Relaxed structures from a DFT study of the etch step (*O)3Si(OH) + HF(g) + HF(g) → (*O)3SiF + HF(g) + H2O(g) (HF replacing OH, with a second HF as the proton's relay) on amorphous SiO2 with 4.1 OH per nm²

They can include metastable forms and reference structures, such as a clean host or a free molecule. Learned potentials proposed many of the starting structures, and made any amorphous part.

A slab (F2H14O60Si29), relaxed in r2SCAN+rVV10 with the first 34 atoms held:
105
Lattice="12.0481 0 0 -0.1842 12.0409 0 0 0 25" pbc="T T F"
H 6.495 8.504 6
H 1.397 2.37 6.221
H 5.891 4.253 6.189
H 11.44 11.547 6.235
O 0.269 11.591 6.618
O 0.771 2.226 6.933
O 8.161 3.645 7.092
H 10.633 4.226 7.212
Si 6.606 3.958 7.436
Si 6.571 8.685 7.449
Si 0.771 0.764 7.654
O 7.192 10.182 7.744
H 2.94 4.14 7.884
Si 9.444 3.98 8.027
O 5.941 2.668 8.148
O 7.549 7.546 8.092
O 5.076 8.57 8.086
O 2.237 0.405 8.21
O 6.488 5.182 8.481
O 9.145 0.083 8.704
O 11.695 0.874 8.784
O 9.067 5.368 8.81
O 3.884 10.753 8.875
O 9.703 2.679 8.951
Si 7.654 6.183 8.968
Si 7.948 10.878 9.001
Si 3.326 0.06 9.347
Si 10.2 1.178 9.301
Si 4.285 9.267 9.312
O 8.806 9.659 9.647
O 2.968 8.441 9.835
O 6.863 11.426 10.101
O 5.329 9.28 10.562
O 2.308 11.819 10.685
Si 3.018 4.297 9.327
O 3.015 5.892 9.458
O 4.472 1.164 9.661
Si 5.362 2.516 9.666
O 4.39 3.752 9.987
O 1.815 3.573 10.137
O 7.316 6.418 10.535
Si 2.844 7.019 10.574
O 6.528 2.619 10.808
O 10.347 1.098 10.903
Si 9.199 9.472 11.216
O 1.406 6.765 11.28
O 11.739 3.285 11.532
O 10.681 9.996 11.515
O 4.131 7.032 11.577
O 9.046 3.191 11.744
Si 1.31 3.31 11.657
O 8.997 7.959 11.711
Si 7.109 11.492 11.702
Si 10.461 2.379 11.899
Si 4.957 8.402 11.912
Si 7.622 2.444 11.99
Si 7.651 7.083 11.961
Si 2.007 0.278 12.143
O 7.958 0.866 12.062
O 8.177 10.362 12.102
O 1.944 1.91 12.213
O 0.333 11.777 12.388
O 6.406 7.998 12.491
O 1.729 4.564 12.619
O 5.864 11.325 12.721
Si 1.216 6.11 12.767
Si 11.409 10.582 12.836
O 3.981 9.266 12.859
O 7.938 6.046 13.161
O 2.772 11.626 13.265
O 10.709 1.864 13.397
O 11.757 6.088 13.39
O 0.186 9.326 13.424
O 7.167 2.789 13.515
O 1.976 7.233 13.671
O 10.327 11.252 13.87
Si 3.369 10.281 13.962
Si 1.172 8.459 14.386
Si 5.959 11.265 14.367
Si 10.354 0.725 14.487
H 8.024 10.39 14.468
Si 8.267 6.458 14.712
O 9.73 7.185 14.715
Si 7.411 1.848 14.824
O 6.266 0.726 14.937
O 8.804 1.025 14.891
Si 11.219 6.59 14.853
O 2.281 9.515 14.891
O 7.147 10.265 14.852
O 4.577 10.694 14.941
H 7.041 8.316 15.155
O 7.145 7.382 15.385
O 0.179 7.721 15.445
F 2.137 5.084 15.456
O 8.516 5.134 15.614
O 11.337 0.819 15.75
H 1.722 4.278 15.702
H 7.877 4.418 15.8
O 11.105 5.302 15.88
H 11.737 1.677 15.957
H 11.878 4.146 15.996
H 10.147 5.063 15.987
O 7.251 2.889 16.07
F 0.409 3.322 16.068
H 7.112 2.542 16.953

A slab (F2H14O60Si29), relaxed in r2SCAN+rVV10 with the first 34 atoms held:
105
Lattice="12.0481 0 0 -0.1842 12.0409 0 0 0 25" pbc="T T F"
H 6.495 8.504 6
H 1.397 2.37 6.221
H 5.891 4.253 6.189
H 11.44 11.547 6.235
O 0.269 11.591 6.618
O 0.771 2.226 6.933
O 8.161 3.645 7.092
H 10.633 4.226 7.212
Si 6.606 3.958 7.436
Si 6.571 8.685 7.449
Si 0.771 0.764 7.654
O 7.192 10.182 7.744
H 2.94 4.14 7.884
Si 9.444 3.98 8.027
O 5.941 2.668 8.148
O 7.549 7.546 8.092
O 5.076 8.57 8.086
O 2.237 0.405 8.21
O 6.488 5.182 8.481
O 9.145 0.083 8.704
O 11.695 0.874 8.784
O 9.067 5.368 8.81
O 3.884 10.753 8.875
O 9.703 2.679 8.951
Si 7.654 6.183 8.968
Si 7.948 10.878 9.001
Si 3.326 0.06 9.347
Si 10.2 1.178 9.301
Si 4.285 9.267 9.312
O 8.806 9.659 9.647
O 2.968 8.441 9.835
O 6.863 11.426 10.101
O 5.329 9.28 10.562
O 2.308 11.819 10.685
Si 3.009 4.296 9.331
O 2.994 5.892 9.467
O 4.469 1.167 9.661
Si 5.364 2.518 9.669
O 4.381 3.751 9.985
O 1.803 3.594 10.16
O 7.336 6.412 10.544
Si 2.845 7.024 10.578
O 6.527 2.635 10.806
O 10.354 1.091 10.901
Si 9.202 9.476 11.214
O 1.404 6.797 11.299
O 10.695 9.991 11.483
O 11.731 3.271 11.563
O 4.131 7.029 11.58
Si 1.298 3.31 11.675
O 9.006 7.964 11.725
Si 7.113 11.493 11.704
O 9.05 3.186 11.757
Si 10.451 2.356 11.917
Si 4.959 8.403 11.909
O 7.962 0.871 12.025
Si 7.615 2.444 11.998
Si 7.659 7.087 11.973
Si 2.019 0.287 12.142
O 8.191 10.371 12.098
O 1.959 1.92 12.22
O 0.342 11.79 12.367
O 6.406 8.001 12.481
O 1.686 4.573 12.653
O 5.87 11.324 12.724
Si 1.177 6.12 12.76
O 3.963 9.26 12.843
Si 11.441 10.572 12.792
O 7.937 6.08 13.208
O 0.261 9.312 13.324
O 2.779 11.634 13.266
O 10.703 1.82 13.41
O 11.706 6.139 13.372
O 7.159 2.777 13.514
O 1.958 7.165 13.743
O 10.382 11.201 13.863
Si 3.385 10.289 13.951
Si 1.19 8.48 14.359
Si 5.956 11.31 14.376
Si 10.312 0.664 14.475
H 8.064 10.633 14.689
O 8.741 0.895 14.788
Si 8.185 6.55 14.755
O 9.72 7.111 14.832
O 6.212 0.769 14.926
Si 7.409 1.851 14.855
Si 11.234 6.634 14.857
O 2.298 9.515 14.881
O 7.166 10.341 14.881
O 4.593 10.676 14.931
H 7.163 8.583 15.097
O 7.164 7.636 15.321
O 0.149 7.822 15.426
O 8.095 5.235 15.7
O 11.236 0.741 15.789
O 11.458 5.382 15.928
H 7.515 3.716 15.97
O 7.388 2.765 16.159
H 11.136 1.537 16.324
H 10.833 4.089 16.296
H 8.298 5.366 16.643
H 0.013 5.607 16.644
F 10.454 3.279 16.699
H 9.397 4.006 17.773
F 8.955 4.735 18.177

A slab (F2H14O60Si29), relaxed in r2SCAN+rVV10 with the first 34 atoms held:
105
Lattice="12.0481 0 0 -0.1842 12.0409 0 0 0 25" pbc="T T F"
H 6.495 8.504 6
H 1.397 2.37 6.221
H 5.891 4.253 6.189
H 11.44 11.547 6.235
O 0.269 11.591 6.618
O 0.771 2.226 6.933
O 8.161 3.645 7.092
H 10.633 4.226 7.212
Si 6.606 3.958 7.436
Si 6.571 8.685 7.449
Si 0.771 0.764 7.654
O 7.192 10.182 7.744
H 2.94 4.14 7.884
Si 9.444 3.98 8.027
O 5.941 2.668 8.148
O 7.549 7.546 8.092
O 5.076 8.57 8.086
O 2.237 0.405 8.21
O 6.488 5.182 8.481
O 9.145 0.083 8.704
O 11.695 0.874 8.784
O 9.067 5.368 8.81
O 3.884 10.753 8.875
O 9.703 2.679 8.951
Si 7.654 6.183 8.968
Si 7.948 10.878 9.001
Si 3.326 0.06 9.347
Si 10.2 1.178 9.301
Si 4.285 9.267 9.312
O 8.806 9.659 9.647
O 2.968 8.441 9.835
O 6.863 11.426 10.101
O 5.329 9.28 10.562
O 2.308 11.819 10.685
Si 3.013 4.297 9.331
O 3.01 5.893 9.463
O 4.471 1.165 9.66
Si 5.364 2.516 9.667
O 4.383 3.748 9.987
O 1.806 3.598 10.161
O 7.324 6.403 10.542
Si 2.849 7.022 10.575
O 6.533 2.631 10.8
O 10.354 1.089 10.901
Si 9.197 9.47 11.215
O 1.406 6.791 11.284
O 10.69 9.976 11.495
O 11.73 3.27 11.556
O 4.13 7.034 11.582
Si 1.297 3.312 11.675
O 8.995 7.955 11.709
Si 7.113 11.495 11.705
O 9.053 3.184 11.764
Si 10.455 2.354 11.916
Si 4.958 8.406 11.912
O 7.972 0.869 12.023
Si 7.618 2.442 11.992
Si 7.65 7.082 11.965
Si 2.013 0.284 12.141
O 8.184 10.365 12.101
O 1.952 1.917 12.219
O 0.337 11.781 12.36
O 6.406 8.002 12.482
O 1.675 4.576 12.653
O 5.873 11.347 12.734
Si 1.171 6.126 12.751
Si 11.441 10.562 12.799
O 3.975 9.268 12.854
O 7.922 6.074 13.204
O 11.695 6.173 13.335
O 2.766 11.627 13.269
O 10.713 1.817 13.41
O 0.255 9.31 13.351
O 7.149 2.777 13.504
O 1.964 7.167 13.727
O 10.381 11.205 13.864
Si 3.379 10.288 13.962
Si 1.191 8.461 14.373
Si 5.951 11.325 14.387
Si 10.306 0.665 14.47
H 8.044 10.549 14.614
Si 8.206 6.6 14.727
O 9.692 7.288 14.691
O 8.743 0.913 14.787
Si 11.171 6.679 14.802
Si 7.411 1.868 14.85
O 2.3 9.501 14.89
O 7.145 10.331 14.885
O 4.58 10.703 14.939
O 6.221 0.782 14.952
H 7.086 8.544 15.152
O 7.118 7.59 15.34
O 0.151 7.776 15.425
O 8.307 5.29 15.707
O 11.223 0.741 15.795
H 10.311 4.912 15.791
O 11.153 5.397 15.845
H 7.603 3.753 15.964
O 7.444 2.807 16.139
H 11.019 1.376 16.482
H 8.337 5.537 16.661
H 11.341 5.603 17.368
F 8.741 5.864 18.244
F 11.219 5.701 18.325
H 9.683 5.829 18.406

A slab (F2H14O60Si29), relaxed in r2SCAN+rVV10 with the first 34 atoms held:
105
Lattice="12.0481 0 0 -0.1842 12.0409 0 0 0 25" pbc="T T F"
H 6.495 8.504 6
H 1.397 2.37 6.221
H 5.891 4.253 6.189
H 11.44 11.547 6.235
O 0.269 11.591 6.618
O 0.771 2.226 6.933
O 8.161 3.645 7.092
H 10.633 4.226 7.212
Si 6.606 3.958 7.436
Si 6.571 8.685 7.449
Si 0.771 0.764 7.654
O 7.192 10.182 7.744
H 2.94 4.14 7.884
Si 9.444 3.98 8.027
O 5.941 2.668 8.148
O 7.549 7.546 8.092
O 5.076 8.57 8.086
O 2.237 0.405 8.21
O 6.488 5.182 8.481
O 9.145 0.083 8.704
O 11.695 0.874 8.784
O 9.067 5.368 8.81
O 3.884 10.753 8.875
O 9.703 2.679 8.951
Si 7.654 6.183 8.968
Si 7.948 10.878 9.001
Si 3.326 0.06 9.347
Si 10.2 1.178 9.301
Si 4.285 9.267 9.312
O 8.806 9.659 9.647
O 2.968 8.441 9.835
O 6.863 11.426 10.101
O 5.329 9.28 10.562
O 2.308 11.819 10.685
Si 3.011 4.299 9.328
O 3.02 5.895 9.451
O 4.474 1.162 9.659
Si 5.361 2.516 9.666
O 4.379 3.745 9.988
O 1.797 3.605 10.149
O 7.316 6.426 10.532
Si 2.855 7.018 10.568
O 6.525 2.628 10.809
O 10.338 1.088 10.903
Si 9.203 9.474 11.214
O 1.413 6.783 11.273
O 10.686 10.003 11.498
O 11.731 3.262 11.553
O 4.141 7.025 11.571
Si 1.3 3.311 11.666
O 9.001 7.961 11.715
Si 7.105 11.483 11.704
O 9.043 3.177 11.767
Si 10.452 2.355 11.918
Si 4.962 8.398 11.911
Si 7.611 2.44 11.997
Si 7.655 7.083 11.962
Si 2.017 0.287 12.145
O 7.94 0.862 12.059
O 8.185 10.364 12.103
O 1.967 1.92 12.196
O 0.338 11.796 12.38
O 6.409 7.996 12.496
O 1.688 4.573 12.64
Si 1.18 6.121 12.742
O 5.863 11.296 12.724
Si 11.426 10.586 12.812
O 3.967 9.247 12.853
O 7.937 6.024 13.143
O 11.708 6.158 13.326
O 2.776 11.615 13.258
O 10.699 1.828 13.413
O 0.226 9.323 13.361
O 7.142 2.774 13.522
O 1.96 7.179 13.71
O 10.362 11.234 13.873
Si 3.364 10.27 13.956
Si 1.167 8.457 14.364
Si 5.949 11.239 14.372
Si 10.313 0.698 14.504
H 8.01 10.359 14.493
Si 8.258 6.381 14.709
O 9.687 7.175 14.726
Si 7.379 1.815 14.82
Si 11.188 6.62 14.813
O 6.222 0.706 14.933
O 8.748 0.951 14.851
O 2.276 9.499 14.884
O 7.13 10.239 14.869
O 4.57 10.659 14.943
H 6.988 8.188 15.192
F 1.576 1.668 15.286
O 7.106 7.253 15.408
O 0.139 7.758 15.413
H 1.489 2.604 15.469
O 8.574 5.037 15.551
H 0.04 1.051 15.79
F 1.285 4.064 15.835
H 7.932 4.34 15.786
O 11.23 5.316 15.814
O 11.132 0.887 15.867
H 0.398 4.49 15.87
H 10.338 4.923 15.93
O 7.254 2.839 16.083
H 7.15 2.473 16.963

A slab (FH11O59Si29), relaxed in r2SCAN+rVV10 with the first 34 atoms held:
100
Lattice="12.0481 0 0 -0.1842 12.0409 0 0 0 25" pbc="T T F"
H 6.495 8.504 6
H 1.397 2.37 6.221
H 5.891 4.253 6.189
H 11.44 11.547 6.235
O 0.269 11.591 6.618
O 0.771 2.226 6.933
O 8.161 3.645 7.092
H 10.633 4.226 7.212
Si 6.606 3.958 7.436
Si 6.571 8.685 7.449
Si 0.771 0.764 7.654
O 7.192 10.182 7.744
H 2.94 4.14 7.884
Si 9.444 3.98 8.027
O 5.941 2.668 8.148
O 7.549 7.546 8.092
O 5.076 8.57 8.086
O 2.237 0.405 8.21
O 6.488 5.182 8.481
O 9.145 0.083 8.704
O 11.695 0.874 8.784
O 9.067 5.368 8.81
O 3.884 10.753 8.875
O 9.703 2.679 8.951
Si 7.654 6.183 8.968
Si 7.948 10.878 9.001
Si 3.326 0.06 9.347
Si 10.2 1.178 9.301
Si 4.285 9.267 9.312
O 8.806 9.659 9.647
O 2.968 8.441 9.835
O 6.863 11.426 10.101
O 5.329 9.28 10.562
O 2.308 11.819 10.685
Si 3.012 4.296 9.329
O 3.008 5.892 9.455
O 4.471 1.164 9.66
Si 5.362 2.516 9.668
O 4.384 3.749 9.987
O 1.807 3.589 10.154
O 7.32 6.431 10.531
Si 2.851 7.019 10.57
O 6.52 2.618 10.818
O 10.332 1.09 10.904
Si 9.203 9.472 11.213
O 1.41 6.784 11.277
O 11.729 3.264 11.544
O 10.684 10.008 11.495
O 4.141 7.021 11.568
Si 1.298 3.308 11.669
O 9.005 7.963 11.719
Si 7.103 11.48 11.702
O 9.033 3.175 11.77
Si 10.446 2.362 11.912
Si 4.964 8.394 11.909
Si 7.603 2.437 12.013
Si 7.661 7.078 11.968
Si 2.012 0.282 12.143
O 7.933 0.857 12.079
O 8.187 10.365 12.103
O 1.957 1.916 12.218
O 0.33 11.799 12.374
O 6.41 7.994 12.494
O 1.687 4.57 12.642
Si 1.171 6.118 12.744
O 5.855 11.273 12.708
O 3.959 9.242 12.844
Si 11.425 10.585 12.81
O 7.951 6.02 13.138
O 11.7 6.14 13.329
O 0.235 9.328 13.348
O 2.766 11.614 13.266
O 10.703 1.831 13.404
O 7.135 2.768 13.537
O 1.948 7.173 13.718
O 10.357 11.229 13.876
Si 3.36 10.26 13.952
Si 1.156 8.457 14.366
H 7.999 10.288 14.403
Si 5.957 11.209 14.354
Si 10.326 0.696 14.486
Si 8.25 6.322 14.728
Si 7.378 1.815 14.839
Si 11.211 6.583 14.833
O 9.698 7.084 14.785
O 7.141 10.208 14.838
O 6.254 0.669 14.915
O 8.786 1.008 14.894
O 2.274 9.493 14.884
O 4.572 10.648 14.934
H 7.019 8.178 15.165
O 7.109 7.243 15.391
O 0.116 7.779 15.408
O 8.484 4.965 15.534
O 11.302 0.771 15.769
H 7.802 4.347 15.833
F 11.404 5.337 15.777
O 7.163 2.787 16.125
H 11.37 1.604 16.24
H 6.983 2.383 16.976
